Relaxed structures: P42/mnm RuO2(101) on I4/mcm Mo5Si3(110)

4 cells of RuO2(101) on 3 of Mo5Si3(110), with [1-1-1] along [1-1-1]; the film is strained by +3.8% and −1.0% in the plane and −1.2% along its normal. The learned potential PET-MAD placed the film on the substrate, for up to three pairs of terminations. DFT then relaxed up to 6 Å on each side of the interface, with the rest of the substrate held and the rest of the film rigid, and the same atoms of each slab alone.

The strained slab of P42/mnm RuO2(101) alone (80 O and 40 Ru atoms), relaxed in r2SCAN+rVV10:
120
Lattice="-2.446 6.8119 0 -12.2299 -6.8119 0 0 0 25.6" pbc="T T F"
O -12.201 -2.859 7.09
O -7.345 -1.874 7.141
O -11.626 -0.171 7.141
O -6.086 0.547 7.09
O -1.23 1.532 7.141
O -10.367 2.25 7.09
O -5.511 3.235 7.141
O -4.252 5.656 7.09
Ru -6.624 -3.455 7.814
Ru -10.904 -1.752 7.814
Ru -7.623 -0.17 7.832
Ru -0.509 -0.049 7.814
Ru -11.903 1.533 7.832
Ru -4.789 1.654 7.814
Ru -1.508 3.236 7.832
Ru -5.788 4.939 7.832
O -11.227 -5.672 8.538
O -9.863 -3.296 8.491
O -5.112 -2.266 8.538
O -9.393 -0.563 8.538
O -3.748 0.11 8.491
O -8.029 1.813 8.491
O -3.278 2.843 8.538
O -1.914 5.219 8.491
O -12.968 -3.605 9.586
O -7.258 -2.967 9.558
O -11.538 -1.264 9.558
O -6.853 -0.199 9.586
O -1.143 0.439 9.558
O -11.133 1.504 9.586
O -5.423 2.142 9.558
O -5.018 4.91 9.586
Ru -12.004 -5.169 10.289
Ru -8.984 -3.455 10.274
Ru -13.264 -1.752 10.274
Ru -5.889 -1.763 10.289
Ru -10.17 -0.06 10.289
Ru -2.869 -0.049 10.274
Ru -7.149 1.654 10.274
Ru -4.055 3.345 10.289
O -10.677 -3.93 11.046
O -9.228 -1.605 11.018
O -4.562 -0.524 11.046
O -13.508 0.098 11.018
O -8.843 1.179 11.046
O -3.113 1.801 11.018
O -7.393 3.504 11.018
O -2.728 4.585 11.046
O -12.781 -4.689 12.057
O -8.124 -3.607 12.076
O -12.404 -1.904 12.076
O -6.666 -1.283 12.057
O -2.009 -0.201 12.076
O -10.946 0.42 12.057
O -6.289 1.502 12.076
O -4.831 3.826 12.057
Ru -11.439 -3.446 12.803
Ru -8.381 -1.744 12.802
Ru -12.662 -0.041 12.802
Ru -5.324 -0.041 12.803
Ru -9.604 1.662 12.803
Ru -2.266 1.663 12.802
Ru -6.547 3.365 12.802
Ru -3.489 5.068 12.803
O -10.434 -4.995 13.528
O -10.113 -2.203 13.543
O -4.32 -1.589 13.528
O -14.393 -0.5 13.543
O -8.6 0.114 13.528
O -3.998 1.203 13.543
O -8.278 2.906 13.543
O -2.485 3.52 13.528
O -12.183 -2.968 14.565
O -7.541 -1.878 14.581
O -11.822 -0.176 14.581
O -6.068 0.438 14.565
O -1.426 1.527 14.581
O -10.348 2.141 14.565
O -5.707 3.23 14.581
O -4.233 5.546 14.565
Ru -9.599 -5.147 15.332
Ru -6.593 -3.422 15.313
Ru -10.873 -1.719 15.313
Ru -3.484 -1.741 15.332
Ru -7.764 -0.038 15.332
Ru -0.478 -0.016 15.313
Ru -4.758 1.687 15.313
Ru -1.649 3.368 15.332
O -11.338 -5.611 16.043
O -9.886 -3.28 16.023
O -5.223 -2.205 16.043
O -9.504 -0.502 16.043
O -3.771 0.126 16.023
O -8.051 1.829 16.023
O -3.389 2.904 16.043
O -1.936 5.235 16.023
O -13.024 -3.632 17.121
O -7.377 -2.958 17.075
O -11.658 -1.255 17.075
O -6.909 -0.226 17.121
O -1.262 0.449 17.075
O -11.19 1.477 17.121
O -5.543 2.151 17.075
O -5.075 4.883 17.121
Ru -11.984 -5.182 17.795
Ru -9.143 -3.357 17.786
Ru -5.869 -1.776 17.795
Ru -13.423 -1.653 17.786
Ru -10.15 -0.073 17.795
Ru -3.028 0.049 17.786
Ru -7.308 1.753 17.786
Ru -4.035 3.333 17.795
O -10.682 -4.072 18.516
O -9.407 -1.651 18.474
O -4.567 -0.666 18.516
O -13.688 0.052 18.474
O -8.847 1.037 18.516
O -3.292 1.755 18.474
O -7.573 3.458 18.474
O -2.732 4.443 18.516

The interface (60 Mo, 80 O, 40 Ru and 36 Si atoms), relaxed in r2SCAN+rVV10:
216
Lattice="-2.446 6.8119 0 -12.2299 -6.8119 0 0 0 40.32" pbc="T T F"
Si -11.011 0 7.401
Si -6.119 0 7.401
Si -1.227 0 7.401
Mo -9.757 -4.761 8.349
Si -12.22 -3.41 8.287
Si -7.329 -3.41 8.287
Mo -7.311 2.051 8.349
Mo -2.419 2.051 8.349
Si -4.883 3.402 8.287
Mo -9.808 -2.048 8.353
Mo -4.916 -2.048 8.353
Mo -2.47 4.764 8.353
Mo -12.13 -5.793 9.264
Mo -12.327 -1.023 9.269
Mo -7.435 -1.023 9.269
Mo -2.543 -1.023 9.269
Mo -9.684 1.019 9.264
Mo -4.792 1.019 9.264
Mo -13.442 -3.414 10.652
Mo -11.017 -3.397 10.656
Mo -8.55 -3.414 10.652
Mo -6.125 -3.397 10.656
Si -9.813 -1.108 10.662
Si -4.921 -1.108 10.662
Si -12.201 1.111 10.661
Si -7.309 1.111 10.661
Si -2.417 1.111 10.661
Mo -6.105 3.398 10.652
Mo -3.679 3.414 10.656
Si -2.475 5.704 10.662
Mo -12.231 -5.81 12.002
Mo -12.229 -1 12.002
Mo -7.337 -1 12.002
Mo -2.445 -1 12.002
Mo -9.785 1.002 12.002
Mo -4.893 1.002 12.002
Si -12.23 -3.406 12.918
Si -7.338 -3.406 12.918
Si -4.892 3.406 12.918
Mo -9.784 -4.764 13.044
Mo -9.784 -2.048 13.044
Mo -4.892 -2.048 13.044
Mo -7.338 2.048 13.044
Mo -2.446 2.048 13.044
Mo -2.446 4.764 13.044
Si -13.453 0 14.046
Si -11.007 0 14.046
Si -8.561 0 14.046
Si -6.115 0 14.046
Si -3.669 0 14.046
Si -1.223 0 14.046
Mo -12.23 -4.764 15.048
Mo -12.23 -2.048 15.048
Mo -7.338 -2.048 15.048
Mo -9.784 2.048 15.048
Mo -4.892 2.048 15.048
Mo -4.892 4.764 15.048
Si -9.772 -3.397 15.19
Si -7.39 3.412 15.179
Si -2.449 3.394 15.165
Mo -9.769 -0.978 16.133
Mo -4.898 -0.997 16.071
Mo -12.245 0.991 16.108
Mo -7.359 1.012 16.058
Mo -2.465 1.009 16.096
Mo -2.43 5.804 16.05
Si -12.273 -5.684 17.422
Si -2.512 -1.096 17.382
Si -4.904 1.115 17.426
Mo -1.233 3.395 17.443
Mo -6.123 3.455 17.401
Mo -10.994 -3.424 17.456
Mo -8.565 -3.414 17.486
Mo -6.098 -3.346 17.541
Si -12.155 -1.147 17.474
Si -7.337 -1.064 17.477
Si -9.81 1.146 17.487
Mo -3.668 3.412 17.459
Mo -2.443 5.727 18.597
Mo -7.359 1.191 18.727
Mo -12.37 0.955 18.798
Mo -2.436 0.975 18.849
Mo -9.739 -0.996 18.867
Mo -4.863 -0.946 18.86
Mo -4.886 2.159 19.665
Mo -12.287 -4.694 19.803
Si -9.734 -3.414 19.827
Mo -7.26 -2.257 19.81
Si -2.499 3.367 19.826
Mo -4.847 4.97 19.797
Mo -12.148 -2.118 19.889
Mo -9.946 1.881 19.915
Si -7.054 3.502 19.867
Si -13.699 -0.212 20.692
Si -8.04 0.029 20.682
Si -4.174 0.064 21.069
O -6.764 -3.418 21.339
O -0.446 0.489 21.321
O -12.423 -3.563 21.48
O -11.106 -1.356 21.465
O -10.91 1.391 21.536
O -6.774 -0.551 21.598
O -4.756 1.603 21.61
O -4.475 4.748 21.628
Ru -5.391 -2.029 21.959
Ru -8.577 -3.443 22.109
Ru -2.168 -0.156 22.061
Ru -9.783 -0.086 22.12
Ru -6.725 1.561 22.158
Ru -3.458 3.156 22.172
Ru -11.333 -5.11 22.265
Ru -12.842 -1.704 22.311
O -4.12 -0.586 22.7
O -2.441 1.657 22.823
O -6.779 3.393 22.813
O -8.759 -1.637 22.897
O -8.477 1.196 22.912
O -10.173 -3.84 23.022
O -2.283 4.487 22.966
O -12.996 0.092 23.064
O -6.146 -1.446 23.929
O -12.275 -4.724 23.995
O -7.664 -3.66 23.985
O -1.457 -0.305 23.995
O -5.892 1.367 23.98
O -4.29 3.633 24.013
O -11.921 -1.942 24.121
O -10.469 0.367 24.052
Ru -7.876 -1.805 24.659
Ru -4.857 -0.154 24.666
Ru -1.749 1.537 24.688
Ru -9.137 1.614 24.707
Ru -6.048 3.272 24.67
Ru -3.008 4.935 24.732
Ru -10.937 -3.479 24.756
Ru -12.169 -0.102 24.793
O -3.839 -1.669 25.38
O -8.134 0.062 25.407
O -3.498 1.103 25.419
O -7.773 2.843 25.441
O -2.019 3.413 25.433
O -9.992 -5.047 25.459
O -9.588 -2.257 25.474
O -13.89 -0.608 25.5
O -11.7 -3.054 26.517
O -7.05 -1.967 26.477
O -5.576 0.329 26.452
O -0.946 1.426 26.505
O -9.869 2.062 26.482
O -5.239 3.133 26.497
O -3.749 5.445 26.489
O -11.329 -0.268 26.551
Ru -10.361 -1.812 27.223
Ru -7.304 -0.109 27.222
Ru -11.584 1.594 27.222
Ru -4.246 1.594 27.223
Ru -8.527 3.297 27.223
Ru -1.189 3.297 27.222
Ru -5.469 5 27.222
Ru -2.412 6.703 27.223
O -9.357 -3.36 27.948
O -13.638 -1.657 27.948
O -3.242 0.046 27.948
O -7.523 1.749 27.948
O -10.87 -5.677 27.963
O -4.755 -2.271 27.963
O -9.035 -0.568 27.963
O -2.92 2.838 27.963
O -12.579 -3.65 29.001
O -6.825 -3.036 28.985
O -11.105 -1.333 28.985
O -6.464 -0.244 29.001
O -0.71 0.369 28.985
O -10.744 1.459 29.001
O -4.99 2.073 28.985
O -4.629 4.865 29.001
Ru -11.63 -5.194 29.733
Ru -5.515 -1.788 29.733
Ru -9.796 -0.085 29.733
Ru -3.681 3.321 29.733
Ru -8.521 -3.512 29.752
Ru -12.802 -1.809 29.752
Ru -2.406 -0.106 29.752
Ru -6.687 1.597 29.752
O -8.808 -1.645 30.443
O -13.089 0.058 30.443
O -2.693 1.761 30.443
O -6.974 3.464 30.443
O -10.261 -3.976 30.463
O -4.146 -0.57 30.463
O -8.426 1.133 30.463
O -2.311 4.539 30.463
O -12.415 -4.729 31.495
O -7.667 -3.7 31.541
O -11.947 -1.997 31.541
O -6.3 -1.322 31.495
O -1.552 -0.294 31.541
O -10.58 0.381 31.495
O -5.832 1.409 31.541
O -4.465 3.786 31.495
Ru -10.907 -3.547 32.215
Ru -8.065 -1.722 32.206
Ru -4.792 -0.141 32.215
Ru -12.346 -0.018 32.206
Ru -9.072 1.562 32.215
Ru -1.95 1.684 32.206
Ru -6.231 3.387 32.206
Ru -2.957 4.968 32.215
O -10.165 -5.125 32.894
O -9.604 -2.437 32.936
O -4.05 -1.719 32.894
O -13.885 -0.734 32.936
O -8.33 -0.016 32.894
O -3.489 0.969 32.936
O -7.77 2.672 32.936
O -2.215 3.39 32.894

The interface (60 Mo, 80 O, 40 Ru and 36 Si atoms), relaxed in r2SCAN+rVV10:
216
Lattice="-2.446 6.8119 0 -12.2299 -6.8119 0 0 0 38.4" pbc="T T F"
Si -12.227 -3.405 6.604
Si -7.335 -3.405 6.604
Si -4.889 3.407 6.604
Mo -9.783 -4.629 6.81
Mo -9.78 -2.166 6.811
Mo -4.888 -2.166 6.811
Mo -7.337 2.183 6.81
Mo -2.445 2.183 6.81
Mo -2.442 4.646 6.811
Mo -12.227 -5.754 7.668
Mo -12.227 -1.052 7.669
Mo -7.335 -1.052 7.669
Mo -2.443 -1.052 7.669
Mo -9.781 1.058 7.668
Mo -4.889 1.058 7.668
Mo -13.44 -3.406 9.017
Mo -11.02 -3.403 9.016
Mo -8.548 -3.406 9.017
Mo -6.128 -3.403 9.016
Si -9.784 -1.098 9.022
Si -4.892 -1.098 9.022
Si -12.233 1.102 9.021
Si -7.341 1.102 9.021
Si -2.449 1.102 9.021
Mo -6.102 3.406 9.017
Mo -3.682 3.409 9.016
Si -2.446 5.714 9.022
Mo -12.229 -5.803 10.355
Mo -12.228 -1.006 10.354
Mo -7.336 -1.006 10.354
Mo -2.444 -1.006 10.354
Mo -9.783 1.009 10.355
Mo -4.891 1.009 10.355
Si -12.231 -3.405 11.307
Si -7.339 -3.405 11.307
Si -4.893 3.407 11.307
Mo -9.783 -4.761 11.397
Mo -9.782 -2.049 11.398
Mo -4.89 -2.049 11.398
Mo -7.337 2.051 11.397
Mo -2.445 2.051 11.397
Mo -2.444 4.763 11.398
Si -13.453 0 12.404
Si -11.007 0 12.404
Si -8.561 0 12.404
Si -6.115 0 12.404
Si -3.669 0 12.404
Si -1.223 0 12.404
Mo -12.23 -4.764 13.406
Mo -12.23 -2.048 13.406
Mo -7.338 -2.048 13.406
Mo -9.784 2.048 13.406
Mo -4.892 2.048 13.406
Mo -4.892 4.764 13.406
Si -9.784 -3.406 13.531
Si -7.338 3.406 13.531
Si -2.446 3.406 13.531
Mo -9.776 -0.988 14.411
Mo -4.878 -1.013 14.446
Mo -12.236 0.991 14.428
Mo -7.343 0.983 14.41
Mo -2.454 0.995 14.433
Mo -2.444 5.823 14.426
Si -12.242 -5.667 15.797
Mo -10.989 -3.385 15.822
Mo -8.57 -3.397 15.833
Si -12.24 -1.123 15.8
Si -7.29 -1.149 15.816
Si -2.454 -1.143 15.818
Si -9.787 1.132 15.805
Si -4.868 1.089 15.772
Mo -6.124 3.379 15.829
Mo -3.66 3.417 15.844
Mo -1.237 3.413 15.827
Mo -8.551 3.388 15.852
Mo -9.761 -1.077 17.089
Mo -12.224 1.091 17.115
Mo -7.355 1.054 17.063
Mo -2.459 5.788 17.127
Mo -4.816 -1.089 17.201
Mo -2.477 1.006 17.153
Mo -4.841 2.169 18.113
Mo -12.167 -4.742 18.169
Si -2.449 3.433 18.219
Si -9.764 -3.375 18.251
Mo -12.335 -2.163 18.288
Mo -7.314 -2.028 18.306
Si -7.397 3.351 18.258
Mo -4.926 4.696 18.319
Mo -9.804 2.061 18.356
Si -10.994 -0.103 18.897
Si -13.426 0.021 19.023
Si -6.092 0.195 18.993
Si -8.52 -0.019 19.055
Si -1.184 0.099 19.106
Si -3.744 0.141 19.2
O -4.937 3.231 19.934
O -7.903 -4.397 20.241
O -12.22 -2.704 20.215
O -6.675 -2.077 20.243
O -0.703 1.384 20.166
O -4.167 5.74 20.175
O -10.897 -0.39 20.486
O -6.423 0.613 20.54
Ru -11.358 -4.312 20.987
Ru -8.397 -2.63 20.998
Ru -12.716 -0.945 21.026
Ru -9.459 0.852 21.027
Ru -6.568 2.592 20.984
Ru -3.38 4.074 20.99
Ru -5.28 -0.984 21.118
Ru -2.424 0.792 21.126
O -6.74 4.35 21.736
O -10.066 -3.131 21.791
O -8.645 -0.798 21.786
O -12.95 0.904 21.777
O -8.183 2.067 21.791
O -2.619 2.569 21.798
O -2.129 5.29 21.783
O -4.019 0.227 21.929
O -12.214 -3.842 22.738
O -4.233 4.664 22.738
O -7.528 -2.776 22.799
O -1.358 0.602 22.845
O -5.656 2.359 22.777
O -11.823 -1.077 22.888
O -6.082 -0.479 22.87
O -10.352 1.274 22.851
Ru -10.854 -2.639 23.538
Ru -7.818 -0.944 23.547
Ru -1.672 2.443 23.55
Ru -8.996 2.498 23.546
Ru -5.924 4.181 23.537
Ru -2.887 5.849 23.538
Ru -12.064 0.769 23.558
Ru -4.752 0.773 23.601
O -9.9 -4.187 24.278
O -9.511 -1.416 24.316
O -3.774 -0.776 24.308
O -13.77 0.282 24.316
O -8.051 0.927 24.28
O -3.381 1.989 24.328
O -7.648 3.719 24.301
O -1.938 4.306 24.278
O -13.049 -4.484 25.336
O -7.326 -3.857 25.316
O -11.602 -2.169 25.325
O -1.204 -0.466 25.315
O -5.508 1.266 25.341
O -5.101 4.028 25.337
O -6.955 -1.085 25.353
O -11.231 0.622 25.354
Ru -12.097 -6.033 26.072
Ru -9.039 -4.33 26.07
Ru -13.32 -2.627 26.07
Ru -5.982 -2.627 26.072
Ru -10.262 -0.924 26.072
Ru -2.924 -0.924 26.07
Ru -7.205 0.779 26.07
Ru -4.147 2.482 26.072
O -10.771 -4.789 26.811
O -9.258 -2.472 26.796
O -4.656 -1.383 26.811
O -13.539 -0.769 26.796
O -8.936 0.319 26.811
O -3.143 0.934 26.796
O -7.424 2.636 26.796
O -2.821 3.725 26.811
O -8.199 -4.465 27.849
O -12.48 -2.762 27.849
O -6.726 -2.149 27.833
O -2.084 -1.059 27.849
O -11.006 -0.446 27.833
O -6.365 0.644 27.849
O -0.611 1.257 27.833
O -4.892 2.96 27.833
Ru -11.531 -4.306 28.582
Ru -8.422 -2.625 28.6
Ru -12.703 -0.922 28.6
Ru -5.416 -0.9 28.582
Ru -9.697 0.803 28.582
Ru -2.308 0.781 28.6
Ru -6.588 2.484 28.6
Ru -3.582 4.209 28.582
O -10.544 -5.867 29.291
O -10.162 -3.089 29.312
O -4.429 -2.461 29.291
O -8.709 -0.758 29.291
O -4.047 0.317 29.312
O -8.327 2.02 29.312
O -2.594 2.648 29.291
O -2.212 5.426 29.312
O -12.316 -3.841 30.343
O -6.201 -0.435 30.343
O -10.481 1.268 30.343
O -4.366 4.674 30.343
O -7.568 -2.813 30.39
O -11.848 -1.11 30.39
O -1.453 0.593 30.39
O -5.733 2.296 30.39
Ru -10.808 -2.659 31.064
Ru -7.966 -0.834 31.055
Ru -4.693 0.747 31.064
Ru -12.247 0.869 31.055
Ru -8.973 2.45 31.064
Ru -1.851 2.572 31.055
Ru -6.132 4.275 31.055
Ru -2.858 5.856 31.064
O -10.066 -4.237 31.742
O -3.951 -0.831 31.742
O -8.231 0.872 31.742
O -2.116 4.278 31.742
O -9.505 -1.55 31.785
O -13.786 0.153 31.785
O -3.39 1.856 31.785
O -7.671 3.559 31.785
